Relaxed surfaces of Hf4ZrN5 (I4/m)

Miller indices refer to the conventional cell with roughly a = 7.2 Å, c = 4.6 Å. A slab's termination, or an adsorbate's site, needn't be the most stable one. Unless it was free, the lattice is the bulk crystal's, which may come from another functional.

A (001) slab with O added as an adsorbate (Hf16N20OZr4), relaxed in RPBE with the first 20 atoms held:
41
Lattice="7.2518 0 0 0 7.2518 0 0 0 21.8667" pbc="T T F"
N 5.045 0.731 6.209
N 0.731 2.207 6.209
N 3.626 3.626 6.157
N 6.521 5.045 6.209
N 2.207 6.521 6.209
Zr 0 0 6.344
Hf 2.9 1.453 6.371
Hf 5.799 2.9 6.371
Hf 1.453 4.351 6.371
Hf 4.351 5.799 6.371
N 0 0 8.482
N 2.897 1.407 8.493
N 5.845 2.897 8.493
N 1.407 4.355 8.493
N 4.355 5.845 8.493
Hf 5.086 0.742 8.584
Hf 0.742 2.166 8.584
Zr 3.626 3.626 8.585
Hf 6.51 5.086 8.584
Hf 2.166 6.51 8.584
Zr 0 0 10.779
Hf 2.912 1.5 10.784
Hf 5.752 2.912 10.784
Hf 1.5 4.339 10.784
Hf 4.34 5.751 10.784
N 5.036 0.726 10.896
N 0.726 2.216 10.895
N 3.626 3.625 10.907
N 6.526 5.035 10.896
N 2.217 6.525 10.895
Hf 5.084 0.722 13.005
Hf 0.722 2.168 13.005
Hf 6.53 5.083 13.005
Hf 2.168 6.529 13.005
N 2.897 1.395 13.096
N 5.856 2.897 13.096
N 1.396 4.354 13.096
N 4.355 5.855 13.096
N 0 0 13.205
Zr 3.626 3.626 13.634
O 3.626 3.626 15.423

A (001) slab with O added as an adsorbate (Hf16N20OZr4), relaxed in RPBE with the first 20 atoms held:
41
Lattice="7.2518 0 0 0 7.2518 0 0 0 21.8667" pbc="T T F"
N 5.045 0.731 6.209
N 0.731 2.207 6.209
N 3.626 3.626 6.157
N 6.521 5.045 6.209
N 2.207 6.521 6.209
Zr 0 0 6.344
Hf 2.9 1.453 6.371
Hf 5.799 2.9 6.371
Hf 1.453 4.351 6.371
Hf 4.351 5.799 6.371
N 0 0 8.482
N 2.897 1.407 8.493
N 5.845 2.897 8.493
N 1.407 4.355 8.493
N 4.355 5.845 8.493
Hf 5.086 0.742 8.584
Hf 0.742 2.166 8.584
Zr 3.626 3.626 8.585
Hf 6.51 5.086 8.584
Hf 2.166 6.51 8.584
Hf 2.868 1.416 10.793
Hf 5.791 2.89 10.786
Hf 1.482 4.402 10.791
Hf 4.32 5.813 10.791
Zr 0.034 7.236 10.773
N 5.044 0.723 10.897
N 0.736 2.218 10.896
N 3.62 3.623 10.91
N 6.521 5.046 10.897
N 2.212 6.522 10.856
Hf 5.071 0.729 13.01
Hf 0.723 2.169 13.009
Zr 3.636 3.627 13.039
Hf 6.527 5.076 13.01
N 7.214 0 13.137
N 2.888 1.453 13.101
N 1.42 4.328 13.091
N 4.396 5.83 13.095
N 5.831 2.894 13.156
Hf 2.177 6.519 13.59
O 2.218 6.481 15.392

A (001) slab with O added as an adsorbate (Hf16N20OZr4), relaxed in RPBE with the first 20 atoms held:
41
Lattice="7.2518 0 0 0 7.2518 0 0 0 21.8667" pbc="T T F"
N 5.045 0.731 6.209
N 0.731 2.207 6.209
N 3.626 3.626 6.157
N 6.521 5.045 6.209
N 2.207 6.521 6.209
Zr 0 0 6.344
Hf 2.9 1.453 6.371
Hf 5.799 2.9 6.371
Hf 1.453 4.351 6.371
Hf 4.351 5.799 6.371
N 0 0 8.482
N 2.897 1.407 8.493
N 5.845 2.897 8.493
N 1.407 4.355 8.493
N 4.355 5.845 8.493
Hf 5.086 0.742 8.584
Hf 0.742 2.166 8.584
Zr 3.626 3.626 8.585
Hf 6.51 5.086 8.584
Hf 2.166 6.51 8.584
Hf 2.892 1.453 10.818
Hf 5.757 2.906 10.784
Hf 1.509 4.355 10.778
Hf 4.315 5.792 10.776
Zr 0.034 7.238 10.778
N 5.045 0.727 10.883
N 0.729 2.212 10.876
N 6.523 5.042 10.861
N 3.633 3.613 10.982
N 2.206 6.527 10.951
N 4.508 5.913 12.949
Hf 5.083 0.755 12.998
Hf 0.723 2.141 12.989
N 1.289 4.261 12.952
Hf 6.527 5.073 12.972
N 2.898 1.413 13.166
N 5.813 2.911 13.158
N 0.022 7.227 13.212
Zr 3.556 3.77 13.328
Hf 2.233 6.394 13.282
O 2.888 5.111 14.738
